Relaxed structures from a DFT study of OH adsorbed on bare monoclinic HfO2(-111)

They can include metastable forms and reference structures, such as a clean host or a free molecule. Learned potentials proposed many of the starting structures, and made any amorphous part.

A slab (HHf36O73, net moment 1 μB), relaxed in r2SCAN+rVV10 with the first 36 atoms held:
110
Lattice="11.8704 0 0 -4.9449 11.0328 0 0 0 26" pbc="T T F"
O 7.925 3.174 5
O 2.319 6.852 5
O -3.286 10.529 5
O 10.59 0.415 5.448
O 4.985 4.093 5.448
O -0.62 7.771 5.448
O 4.385 0.5 5.553
O -1.22 4.177 5.553
O 5.045 7.855 5.553
O 8.164 0.628 5.949
Hf 9.442 2.306 5.904
O 2.559 4.306 5.949
Hf 3.837 5.984 5.904
O -3.046 7.983 5.949
Hf -1.768 9.662 5.904
O 1.771 1.988 6.135
O 8.036 5.665 6.135
O 2.431 9.343 6.135
Hf 3.791 2.556 6.16
Hf -1.815 6.234 6.16
Hf 4.451 9.911 6.16
Hf 6.25 0.095 6.445
Hf 0.579 0.316 6.425
Hf 0.645 3.773 6.445
Hf 6.844 3.994 6.425
Hf 6.91 7.45 6.445
Hf 1.239 7.671 6.425
O 5.826 2.099 6.943
O 0.221 5.776 6.943
O 6.486 9.454 6.943
O -0.571 2.208 7.154
O 5.695 5.886 7.154
O 0.089 9.564 7.154
O 8.513 3.061 7.492
O 2.908 6.738 7.492
O -2.697 10.416 7.492
O 3.729 2.902 8.137
O -1.868 6.575 8.127
O 4.403 10.254 8.13
O 6.638 0.191 8.494
O 1.04 3.854 8.503
O 7.299 7.535 8.501
O 0.234 0.268 8.738
O 6.498 3.953 8.735
O 0.875 7.617 8.735
Hf 5.477 2.036 9.022
Hf -0.098 5.695 9.045
Hf 6.148 9.373 9.032
O 4.21 0.433 9.18
O -1.386 4.103 9.177
O 4.871 7.788 9.195
Hf -0.277 2.244 9.275
Hf 5.957 5.936 9.309
Hf 0.376 9.603 9.268
Hf 8.546 3.53 9.474
Hf 2.912 7.201 9.493
Hf -2.669 10.899 9.507
O 9.65 1.673 9.582
O 4.032 5.348 9.556
O -1.559 9.025 9.598
Hf 8.372 0.084 9.731
Hf -2.832 7.44 9.725
Hf 2.755 3.781 9.786
O 2.421 9.201 10.023
O 1.767 1.84 10.069
O 8.028 5.51 10.057
O 7.226 1.937 10.274
O 1.62 5.6 10.302
O -3.991 9.272 10.285
O 4.525 2.889 10.638
O -1.135 6.508 10.629
O 5.191 10.238 10.646
O -0.248 2.747 11.285
O 6.01 6.39 11.325
O 0.427 10.148 11.259
O 8.835 3.593 11.6
O 3.268 7.263 11.566
O -2.38 10.913 11.625
O 8.046 0.024 11.81
O -3.183 7.349 11.83
O 2.417 3.69 11.887
Hf 7.731 5.416 12.222
Hf 1.439 1.784 12.349
Hf 7.641 2.01 12.325
Hf 2.073 9.148 12.29
Hf -3.605 9.336 12.339
O 0.832 7.511 12.371
Hf 2.063 5.741 12.487
O 0.228 0.088 12.639
Hf 4.509 3.181 12.599
Hf -1.128 6.913 12.583
Hf 5.142 10.608 12.604
O 6.557 3.81 12.745
O 5.751 1.453 12.84
Hf -1.146 3.499 12.879
O 0.122 5.199 12.924
Hf 4.884 7.162 12.92
O 6.386 8.736 12.936
Hf -0.519 10.819 12.864
O 4.138 5.149 12.979
O 9.503 1.609 13.203
O -1.727 8.945 13.21
O 3.291 1.648 13.327
O -2.345 5.361 13.293
O 3.944 9.115 13.27
O 0.341 2.594 13.777
O 0.989 9.895 13.756
O 6.592 6.298 13.861
O 2.908 6.803 14.151
H 2.476 7.529 14.614

A slab (HHf36O73, net moment 1 μB), relaxed in r2SCAN+rVV10 with the first 36 atoms held:
110
Lattice="11.8704 0 0 -4.9449 11.0328 0 0 0 26" pbc="T T F"
O 7.925 3.174 5
O 2.319 6.852 5
O -3.286 10.529 5
O 10.59 0.415 5.448
O 4.985 4.093 5.448
O -0.62 7.771 5.448
O 4.385 0.5 5.553
O -1.22 4.177 5.553
O 5.045 7.855 5.553
O 8.164 0.628 5.949
Hf 9.442 2.306 5.904
O 2.559 4.306 5.949
Hf 3.837 5.984 5.904
O -3.046 7.983 5.949
Hf -1.768 9.662 5.904
O 1.771 1.988 6.135
O 8.036 5.665 6.135
O 2.431 9.343 6.135
Hf 3.791 2.556 6.16
Hf -1.815 6.234 6.16
Hf 4.451 9.911 6.16
Hf 6.25 0.095 6.445
Hf 0.579 0.316 6.425
Hf 0.645 3.773 6.445
Hf 6.844 3.994 6.425
Hf 6.91 7.45 6.445
Hf 1.239 7.671 6.425
O 5.826 2.099 6.943
O 0.221 5.776 6.943
O 6.486 9.454 6.943
O -0.571 2.208 7.154
O 5.695 5.886 7.154
O 0.089 9.564 7.154
O 8.513 3.061 7.492
O 2.908 6.738 7.492
O -2.697 10.416 7.492
O 3.744 2.9 8.13
O -1.876 6.58 8.137
O 4.398 10.253 8.127
O 6.639 0.18 8.501
O 1.033 3.869 8.494
O 7.305 7.532 8.503
O 0.215 0.263 8.735
O 6.499 3.946 8.737
O 0.893 7.63 8.735
Hf 5.487 2.018 9.032
Hf -0.128 5.713 9.022
Hf 6.168 9.373 9.044
O 4.211 0.433 9.194
O -1.396 4.11 9.178
O 4.879 7.78 9.175
Hf -0.284 2.248 9.268
Hf 5.988 5.922 9.275
Hf 0.352 9.614 9.308
Hf 8.541 3.544 9.506
Hf 2.942 7.208 9.474
Hf -2.694 10.878 9.493
O 9.652 1.67 9.599
O 4.045 5.351 9.583
O -1.572 9.026 9.556
Hf 8.379 0.085 9.724
Hf 2.767 3.762 9.73
Hf -2.851 7.459 9.786
O 1.761 1.846 10.022
O 8.033 5.518 10.069
O 2.422 9.188 10.058
O 7.22 1.917 10.285
O 1.621 5.615 10.274
O -3.985 9.277 10.3
O 4.531 2.883 10.646
O -1.08 6.566 10.638
O 5.129 10.184 10.629
O -0.232 2.796 11.258
O 6.019 6.428 11.284
O 0.405 10.071 11.325
O 8.832 3.559 11.624
O 3.231 7.272 11.6
O -2.336 10.941 11.566
O 2.442 3.701 11.809
O 3.083 11.028 11.83
O -3.187 7.369 11.887
Hf 2.127 9.094 12.222
Hf 1.415 1.793 12.288
Hf 7.606 1.982 12.338
Hf 7.705 5.463 12.348
Hf 2.036 5.688 12.325
O 0.17 0.157 12.361
Hf -3.541 9.42 12.488
Hf 4.482 3.255 12.603
O 6.494 3.767 12.636
Hf -1.096 6.86 12.599
Hf 5.137 10.592 12.582
O 0.951 7.489 12.741
O 0.147 5.131 12.843
O 5.727 1.383 12.937
Hf -1.177 3.464 12.864
Hf 5.12 7.178 12.879
O 6.388 8.879 12.928
Hf -0.718 10.842 12.918
O -1.468 8.828 12.982
O 9.484 1.59 13.209
O 3.899 5.287 13.202
O 3.285 1.761 13.268
O -2.313 5.326 13.326
O 3.921 9.039 13.293
O 0.329 2.538 13.755
O 6.607 6.272 13.777
O 0.987 9.976 13.861
O -2.703 10.485 14.149
H 1.813 0.176 14.619

A slab (HHf36O73, net moment 1 μB), relaxed in r2SCAN+rVV10 with the first 36 atoms held:
110
Lattice="11.8704 0 0 -4.9449 11.0328 0 0 0 26" pbc="T T F"
O 7.925 3.174 5
O 2.319 6.852 5
O -3.286 10.529 5
O 10.59 0.415 5.448
O 4.985 4.093 5.448
O -0.62 7.771 5.448
O 4.385 0.5 5.553
O -1.22 4.177 5.553
O 5.045 7.855 5.553
O 8.164 0.628 5.949
Hf 9.442 2.306 5.904
O 2.559 4.306 5.949
Hf 3.837 5.984 5.904
O -3.046 7.983 5.949
Hf -1.768 9.662 5.904
O 1.771 1.988 6.135
O 8.036 5.665 6.135
O 2.431 9.343 6.135
Hf 3.791 2.556 6.16
Hf -1.815 6.234 6.16
Hf 4.451 9.911 6.16
Hf 6.25 0.095 6.445
Hf 0.579 0.316 6.425
Hf 0.645 3.773 6.445
Hf 6.844 3.994 6.425
Hf 6.91 7.45 6.445
Hf 1.239 7.671 6.425
O 5.826 2.099 6.943
O 0.221 5.776 6.943
O 6.486 9.454 6.943
O -0.571 2.208 7.154
O 5.695 5.886 7.154
O 0.089 9.564 7.154
O 8.513 3.061 7.492
O 2.908 6.738 7.492
O -2.697 10.416 7.492
O 3.732 2.9 8.139
O -1.865 6.59 8.117
O 4.404 10.266 8.132
O 6.641 0.193 8.498
O 1.04 3.853 8.499
O 7.298 7.538 8.496
O 0.238 0.277 8.733
O 6.496 3.949 8.732
O 0.875 7.621 8.734
Hf 5.479 2.034 9.028
Hf -0.103 5.696 9.037
Hf 6.147 9.383 9.028
O -1.393 4.099 9.145
O 4.214 0.432 9.179
O 4.874 7.794 9.183
Hf -0.284 2.248 9.272
Hf 5.957 5.936 9.29
Hf 0.39 9.602 9.296
Hf 8.547 3.529 9.471
Hf 2.911 7.22 9.491
Hf -2.663 10.908 9.505
O 9.649 1.676 9.602
O 4.038 5.352 9.56
O -1.546 9.025 9.629
Hf -2.833 7.446 9.709
Hf 8.361 0.072 9.751
Hf 2.761 3.784 9.773
O 8.017 5.513 10.046
O 2.439 9.203 10.031
O 1.766 1.849 10.075
O 7.223 1.935 10.284
O 1.622 5.598 10.279
O -3.983 9.29 10.273
O -1.189 6.448 10.605
O 5.199 10.248 10.644
O 4.53 2.898 10.653
O -0.233 2.803 11.276
O 6.015 6.414 11.312
O 0.473 10.206 11.273
O 8.832 3.605 11.596
O 3.303 7.251 11.555
O -2.357 10.941 11.623
O 8.047 0.025 11.843
O -3.18 7.366 11.814
O 2.437 3.732 11.88
O 0.764 7.551 12.094
Hf 7.754 5.427 12.208
Hf 1.448 1.813 12.341
Hf 7.635 2.018 12.326
Hf -3.582 9.357 12.324
Hf 2.028 5.769 12.423
Hf 2.082 9.094 12.402
Hf -1.13 6.951 12.541
O 0.249 0.118 12.626
Hf 4.503 3.238 12.616
Hf 5.16 10.649 12.592
O 6.545 3.847 12.718
O 5.754 1.495 12.896
Hf -1.147 3.527 12.873
Hf 4.935 7.192 12.867
O 6.436 8.746 12.928
Hf -0.499 10.853 12.851
O 0.129 5.263 12.959
O 4.081 5.216 13.115
O 9.515 1.648 13.197
O -1.716 8.957 13.192
O 3.294 1.695 13.319
O -2.339 5.373 13.279
O 4.027 9.139 13.251
O 0.349 2.631 13.768
O 6.608 6.317 13.849
O 0.952 9.881 13.795
O 2.574 7.179 13.931
H 2.288 7.294 14.84
